Relaxed structures from a DFT study of CNH adsorbed on N-terminated ε-TaN(10-11)

They can include metastable forms and reference structures, such as a clean host or a free molecule. Learned potentials proposed many of the starting structures, and made any amorphous part.

A slab (CHN49Ta48), relaxed in rev-vdW-DF2 with the first 56 atoms held:
99
Lattice="10.7408 0 0 0 10.4199 0 0 0 25" pbc="T T F"
N 3.712 1.023 6
N 9.083 3.628 6
N 3.712 6.233 6
N 9.083 8.838 6
Ta 5.541 0 6.553
Ta 0.17 2.605 6.553
Ta 5.541 5.21 6.553
Ta 0.17 7.815 6.553
Ta 2.224 0 6.961
N 7.594 0.559 6.961
Ta 7.594 2.605 6.961
N 2.224 3.164 6.961
Ta 2.224 5.21 6.961
N 7.594 5.769 6.961
Ta 7.594 7.815 6.961
N 2.224 8.374 6.961
Ta 9.648 0 7.369
Ta 4.277 2.605 7.369
Ta 9.648 5.21 7.369
Ta 4.277 7.815 7.369
N 0.735 1.023 7.922
N 6.106 3.628 7.922
N 0.735 6.233 7.922
N 6.106 8.838 7.922
N 5.292 1.023 8.447
N 10.662 3.628 8.447
N 5.292 6.233 8.447
N 10.662 8.838 8.447
Ta 7.12 0 9
Ta 1.75 2.605 9
Ta 7.12 5.21 9
Ta 1.75 7.815 9
Ta 3.803 0 9.408
N 9.174 0.559 9.408
Ta 9.174 2.605 9.408
N 3.803 3.164 9.408
Ta 3.803 5.21 9.408
N 9.174 5.769 9.408
Ta 9.174 7.815 9.408
N 3.803 8.374 9.408
Ta 0.486 0 9.816
Ta 5.857 2.605 9.816
Ta 0.486 5.21 9.816
Ta 5.857 7.815 9.816
N 2.315 1.023 10.369
N 7.685 3.628 10.369
N 2.315 6.233 10.369
N 7.685 8.838 10.369
N 6.872 1.023 10.894
N 1.501 3.628 10.894
N 6.872 6.233 10.894
N 1.501 8.838 10.894
Ta 8.7 0 11.447
Ta 3.33 2.605 11.447
Ta 8.7 5.21 11.447
Ta 3.33 7.815 11.447
Ta 5.397 5.185 11.844
N 0.011 5.764 11.85
Ta 10.738 7.807 11.824
N 0.014 0.553 11.857
Ta 0.021 2.593 11.852
N 5.379 3.147 11.857
N 5.378 8.372 11.85
Ta 5.387 10.416 11.863
Ta 2.07 0.01 12.269
Ta 7.436 2.597 12.26
Ta 2.079 5.192 12.269
Ta 7.436 7.818 12.27
N 3.894 1.027 12.805
N 9.268 3.624 12.791
N 3.93 6.218 12.817
N 9.283 8.835 12.792
N 8.431 1.006 13.319
N 8.408 6.216 13.33
N 3.044 8.836 13.329
N 3.065 3.623 13.397
Ta 10.364 0.004 13.938
Ta 4.968 2.575 13.937
Ta 10.317 5.234 13.919
Ta 4.993 7.807 13.914
Ta 6.891 5.156 14.24
Ta 6.891 0.023 14.256
N 1.637 0.599 14.327
Ta 1.491 2.617 14.265
N 6.994 3.129 14.324
N 1.573 5.778 14.261
Ta 1.521 7.775 14.322
N 7.016 8.442 14.319
Ta 9.094 2.632 14.592
Ta 9.109 7.857 14.606
Ta 3.675 5.426 14.711
Ta 3.669 10.398 14.653
N 5.506 6.172 15.132
N 5.37 0.933 15.156
N 10.736 3.59 15.151
N -0.001 8.787 15.177
C 3.263 7.497 15.548
N 4.134 8.604 15.803
H 4.864 8.456 16.513

A slab (CHN49Ta48), relaxed in rev-vdW-DF2 with the first 56 atoms held:
99
Lattice="10.7408 0 0 0 10.4199 0 0 0 25" pbc="T T F"
N 3.712 1.023 6
N 9.083 3.628 6
N 3.712 6.233 6
N 9.083 8.838 6
Ta 5.541 0 6.553
Ta 0.17 2.605 6.553
Ta 5.541 5.21 6.553
Ta 0.17 7.815 6.553
Ta 2.224 0 6.961
N 7.594 0.559 6.961
Ta 7.594 2.605 6.961
N 2.224 3.164 6.961
Ta 2.224 5.21 6.961
N 7.594 5.769 6.961
Ta 7.594 7.815 6.961
N 2.224 8.374 6.961
Ta 9.648 0 7.369
Ta 4.277 2.605 7.369
Ta 9.648 5.21 7.369
Ta 4.277 7.815 7.369
N 0.735 1.023 7.922
N 6.106 3.628 7.922
N 0.735 6.233 7.922
N 6.106 8.838 7.922
N 5.292 1.023 8.447
N 10.662 3.628 8.447
N 5.292 6.233 8.447
N 10.662 8.838 8.447
Ta 7.12 0 9
Ta 1.75 2.605 9
Ta 7.12 5.21 9
Ta 1.75 7.815 9
Ta 3.803 0 9.408
N 9.174 0.559 9.408
Ta 9.174 2.605 9.408
N 3.803 3.164 9.408
Ta 3.803 5.21 9.408
N 9.174 5.769 9.408
Ta 9.174 7.815 9.408
N 3.803 8.374 9.408
Ta 0.486 0 9.816
Ta 5.857 2.605 9.816
Ta 0.486 5.21 9.816
Ta 5.857 7.815 9.816
N 2.315 1.023 10.369
N 7.685 3.628 10.369
N 2.315 6.233 10.369
N 7.685 8.838 10.369
N 6.872 1.023 10.894
N 1.501 3.628 10.894
N 6.872 6.233 10.894
N 1.501 8.838 10.894
Ta 8.7 0 11.447
Ta 3.33 2.605 11.447
Ta 8.7 5.21 11.447
Ta 3.33 7.815 11.447
Ta 0.012 2.605 11.844
Ta 5.4 5.185 11.846
N 0.007 0.563 11.853
N 5.383 3.146 11.855
N 0.014 5.772 11.861
Ta 0.021 7.81 11.86
N 5.375 8.364 11.869
Ta 5.381 10.405 11.862
Ta 2.058 0.023 12.253
Ta 7.438 2.591 12.258
Ta 2.069 5.21 12.276
Ta 7.423 7.81 12.278
N 3.882 1.035 12.79
N 9.268 3.632 12.795
N 3.926 6.215 12.824
N 9.275 8.837 12.802
N 8.414 0.995 13.329
N 3.05 3.611 13.325
N 8.424 6.216 13.331
N 3.025 8.838 13.273
Ta 10.355 0.028 13.943
Ta 4.974 2.567 13.924
Ta 10.351 5.257 13.94
Ta 4.932 7.787 14.022
Ta 6.898 5.14 14.238
N 1.593 0.655 14.269
Ta 1.473 2.639 14.258
N 6.998 3.125 14.317
N 7 8.403 14.338
Ta 6.858 10.413 14.262
N 1.655 5.817 14.352
Ta 1.559 7.841 14.379
Ta 9.095 2.638 14.59
Ta 3.735 5.172 14.615
Ta 9.115 7.857 14.607
Ta 3.655 10.346 14.633
N 5.34 0.912 15.147
N 5.428 6.036 15.133
N 10.722 3.605 15.164
N 10.706 8.83 15.188
C 3.813 8.266 15.702
N 2.727 9.033 16.019
H 2.293 9.051 16.947

A slab (CHN49Ta48), relaxed in rev-vdW-DF2 with the first 56 atoms held:
99
Lattice="10.7408 0 0 0 10.4199 0 0 0 25" pbc="T T F"
N 3.712 1.023 6
N 9.083 3.628 6
N 3.712 6.233 6
N 9.083 8.838 6
Ta 5.541 0 6.553
Ta 0.17 2.605 6.553
Ta 5.541 5.21 6.553
Ta 0.17 7.815 6.553
Ta 2.224 0 6.961
N 7.594 0.559 6.961
Ta 7.594 2.605 6.961
N 2.224 3.164 6.961
Ta 2.224 5.21 6.961
N 7.594 5.769 6.961
Ta 7.594 7.815 6.961
N 2.224 8.374 6.961
Ta 9.648 0 7.369
Ta 4.277 2.605 7.369
Ta 9.648 5.21 7.369
Ta 4.277 7.815 7.369
N 0.735 1.023 7.922
N 6.106 3.628 7.922
N 0.735 6.233 7.922
N 6.106 8.838 7.922
N 5.292 1.023 8.447
N 10.662 3.628 8.447
N 5.292 6.233 8.447
N 10.662 8.838 8.447
Ta 7.12 0 9
Ta 1.75 2.605 9
Ta 7.12 5.21 9
Ta 1.75 7.815 9
Ta 3.803 0 9.408
N 9.174 0.559 9.408
Ta 9.174 2.605 9.408
N 3.803 3.164 9.408
Ta 3.803 5.21 9.408
N 9.174 5.769 9.408
Ta 9.174 7.815 9.408
N 3.803 8.374 9.408
Ta 0.486 0 9.816
Ta 5.857 2.605 9.816
Ta 0.486 5.21 9.816
Ta 5.857 7.815 9.816
N 2.315 1.023 10.369
N 7.685 3.628 10.369
N 2.315 6.233 10.369
N 7.685 8.838 10.369
N 6.872 1.023 10.894
N 1.501 3.628 10.894
N 6.872 6.233 10.894
N 1.501 8.838 10.894
Ta 8.7 0 11.447
Ta 3.33 2.605 11.447
Ta 8.7 5.21 11.447
Ta 3.33 7.815 11.447
Ta 0.007 2.601 11.836
Ta 0.018 7.807 11.85
Ta 5.393 10.397 11.846
N 0.009 0.561 11.857
N 5.378 3.156 11.857
Ta 5.388 5.199 11.86
N 0.013 5.767 11.856
N 5.38 8.357 11.859
Ta 7.431 2.601 12.279
Ta 2.066 5.222 12.269
Ta 7.436 7.811 12.26
Ta 2.064 10.415 12.266
N 3.913 1.001 12.809
N 9.282 3.624 12.8
N 3.89 6.23 12.807
N 9.269 8.838 12.792
N 8.407 0.999 13.339
N 3.054 3.621 13.289
N 8.421 6.217 13.326
N 3.056 8.823 13.349
Ta 10.338 0.031 13.928
Ta 4.953 2.586 13.936
Ta 10.367 5.209 13.945
Ta 4.966 7.794 13.941
N 1.628 0.551 14.31
N 7.002 3.21 14.33
Ta 6.878 5.222 14.253
N 1.609 5.824 14.312
Ta 1.484 7.83 14.26
N 6.995 8.377 14.318
Ta 6.864 10.393 14.258
Ta 1.61 2.595 14.422
Ta 3.679 0.045 14.628
Ta 9.127 2.649 14.613
Ta 9.087 7.853 14.593
Ta 3.651 5.169 14.652
N 5.399 0.936 15.147
N 5.379 6.157 15.139
N 10.731 3.598 15.196
N 10.728 8.793 15.16
C 3.175 2.809 15.725
N 4.34 3.533 15.835
H 5.011 3.4 16.602

A slab (CHN49Ta48), relaxed in rev-vdW-DF2 with the first 56 atoms held:
99
Lattice="10.7408 0 0 0 10.4199 0 0 0 25" pbc="T T F"
N 3.712 1.023 6
N 9.083 3.628 6
N 3.712 6.233 6
N 9.083 8.838 6
Ta 5.541 0 6.553
Ta 0.17 2.605 6.553
Ta 5.541 5.21 6.553
Ta 0.17 7.815 6.553
Ta 2.224 0 6.961
N 7.594 0.559 6.961
Ta 7.594 2.605 6.961
N 2.224 3.164 6.961
Ta 2.224 5.21 6.961
N 7.594 5.769 6.961
Ta 7.594 7.815 6.961
N 2.224 8.374 6.961
Ta 9.648 0 7.369
Ta 4.277 2.605 7.369
Ta 9.648 5.21 7.369
Ta 4.277 7.815 7.369
N 0.735 1.023 7.922
N 6.106 3.628 7.922
N 0.735 6.233 7.922
N 6.106 8.838 7.922
N 5.292 1.023 8.447
N 10.662 3.628 8.447
N 5.292 6.233 8.447
N 10.662 8.838 8.447
Ta 7.12 0 9
Ta 1.75 2.605 9
Ta 7.12 5.21 9
Ta 1.75 7.815 9
Ta 3.803 0 9.408
N 9.174 0.559 9.408
Ta 9.174 2.605 9.408
N 3.803 3.164 9.408
Ta 3.803 5.21 9.408
N 9.174 5.769 9.408
Ta 9.174 7.815 9.408
N 3.803 8.374 9.408
Ta 0.486 0 9.816
Ta 5.857 2.605 9.816
Ta 0.486 5.21 9.816
Ta 5.857 7.815 9.816
N 2.315 1.023 10.369
N 7.685 3.628 10.369
N 2.315 6.233 10.369
N 7.685 8.838 10.369
N 6.872 1.023 10.894
N 1.501 3.628 10.894
N 6.872 6.233 10.894
N 1.501 8.838 10.894
Ta 8.7 0 11.447
Ta 3.33 2.605 11.447
Ta 8.7 5.21 11.447
Ta 3.33 7.815 11.447
Ta 5.386 5.203 11.839
N 0.012 5.766 11.848
N 5.386 8.375 11.85
Ta 5.384 10.416 11.846
N 0.01 0.539 11.862
Ta 0.025 2.58 11.851
N 5.382 3.166 11.86
Ta 0.005 7.811 11.851
Ta 7.435 2.606 12.274
Ta 2.071 5.208 12.271
Ta 7.448 7.82 12.264
Ta 2.065 10.41 12.264
N 3.898 1.027 12.794
N 9.282 3.615 12.788
N 3.912 6.23 12.795
N 9.253 8.84 12.815
N 8.423 1.002 13.337
N 3.044 3.606 13.339
N 8.42 6.203 13.3
N 3.04 8.81 13.339
Ta 4.986 2.643 13.94
Ta 10.36 5.191 13.913
Ta 4.991 7.827 13.932
Ta 10.348 10.39 13.938
Ta 6.849 0.024 14.254
N 1.623 0.566 14.32
Ta 1.504 2.583 14.265
N 1.634 5.805 14.324
Ta 1.455 7.813 14.258
N 6.969 8.449 14.273
N 7.032 3.167 14.367
Ta 7 5.231 14.459
Ta 3.717 0.039 14.59
Ta 9.082 2.641 14.599
Ta 3.758 5.255 14.606
Ta 8.982 7.737 14.749
N 0.019 3.573 15.144
N 5.354 0.981 15.161
N 5.341 6.24 15.184
N 10.717 8.742 15.158
C 8.003 6.14 16.049
N 8.472 7.155 16.702
H 8.522 7.264 17.719

A slab (CHN49Ta48), relaxed in rev-vdW-DF2 with the first 56 atoms held:
99
Lattice="10.7408 0 0 0 10.4199 0 0 0 25" pbc="T T F"
N 3.712 1.023 6
N 9.083 3.628 6
N 3.712 6.233 6
N 9.083 8.838 6
Ta 5.541 0 6.553
Ta 0.17 2.605 6.553
Ta 5.541 5.21 6.553
Ta 0.17 7.815 6.553
Ta 2.224 0 6.961
N 7.594 0.559 6.961
Ta 7.594 2.605 6.961
N 2.224 3.164 6.961
Ta 2.224 5.21 6.961
N 7.594 5.769 6.961
Ta 7.594 7.815 6.961
N 2.224 8.374 6.961
Ta 9.648 0 7.369
Ta 4.277 2.605 7.369
Ta 9.648 5.21 7.369
Ta 4.277 7.815 7.369
N 0.735 1.023 7.922
N 6.106 3.628 7.922
N 0.735 6.233 7.922
N 6.106 8.838 7.922
N 5.292 1.023 8.447
N 10.662 3.628 8.447
N 5.292 6.233 8.447
N 10.662 8.838 8.447
Ta 7.12 0 9
Ta 1.75 2.605 9
Ta 7.12 5.21 9
Ta 1.75 7.815 9
Ta 3.803 0 9.408
N 9.174 0.559 9.408
Ta 9.174 2.605 9.408
N 3.803 3.164 9.408
Ta 3.803 5.21 9.408
N 9.174 5.769 9.408
Ta 9.174 7.815 9.408
N 3.803 8.374 9.408
Ta 0.486 0 9.816
Ta 5.857 2.605 9.816
Ta 0.486 5.21 9.816
Ta 5.857 7.815 9.816
N 2.315 1.023 10.369
N 7.685 3.628 10.369
N 2.315 6.233 10.369
N 7.685 8.838 10.369
N 6.872 1.023 10.894
N 1.501 3.628 10.894
N 6.872 6.233 10.894
N 1.501 8.838 10.894
Ta 8.7 0 11.447
Ta 3.33 2.605 11.447
Ta 8.7 5.21 11.447
Ta 3.33 7.815 11.447
Ta 0.012 7.815 11.844
Ta 5.4 10.395 11.846
N 0.014 0.562 11.862
Ta 0.021 2.6 11.86
N 5.375 3.154 11.869
Ta 5.381 5.195 11.862
N 0.007 5.773 11.853
N 5.383 8.355 11.855
Ta 2.069 0 12.276
Ta 7.423 2.6 12.278
Ta 2.058 5.233 12.253
Ta 7.438 7.801 12.258
N 3.926 1.005 12.824
N 9.275 3.627 12.802
N 3.882 6.245 12.79
N 9.268 8.842 12.795
N 8.424 1.006 13.331
N 3.025 3.627 13.274
N 8.414 6.205 13.329
N 3.05 8.821 13.325
Ta 10.351 0.047 13.94
Ta 10.355 5.237 13.943
Ta 4.973 7.776 13.924
Ta 4.933 2.576 14.022
Ta 6.898 10.349 14.237
N 7 3.193 14.339
Ta 6.858 5.203 14.263
N 1.593 5.865 14.269
Ta 1.473 7.85 14.258
N 6.998 8.335 14.317
N 1.656 0.608 14.352
Ta 1.558 2.631 14.378
Ta 9.114 2.647 14.607
Ta 3.653 5.136 14.633
Ta 9.095 7.848 14.59
Ta 3.735 10.381 14.615
N 5.429 0.826 15.133
N 5.34 6.122 15.148
N 10.705 3.621 15.188
N 10.722 8.815 15.164
C 3.815 3.057 15.701
N 2.728 3.822 16.02
H 2.295 3.837 16.948
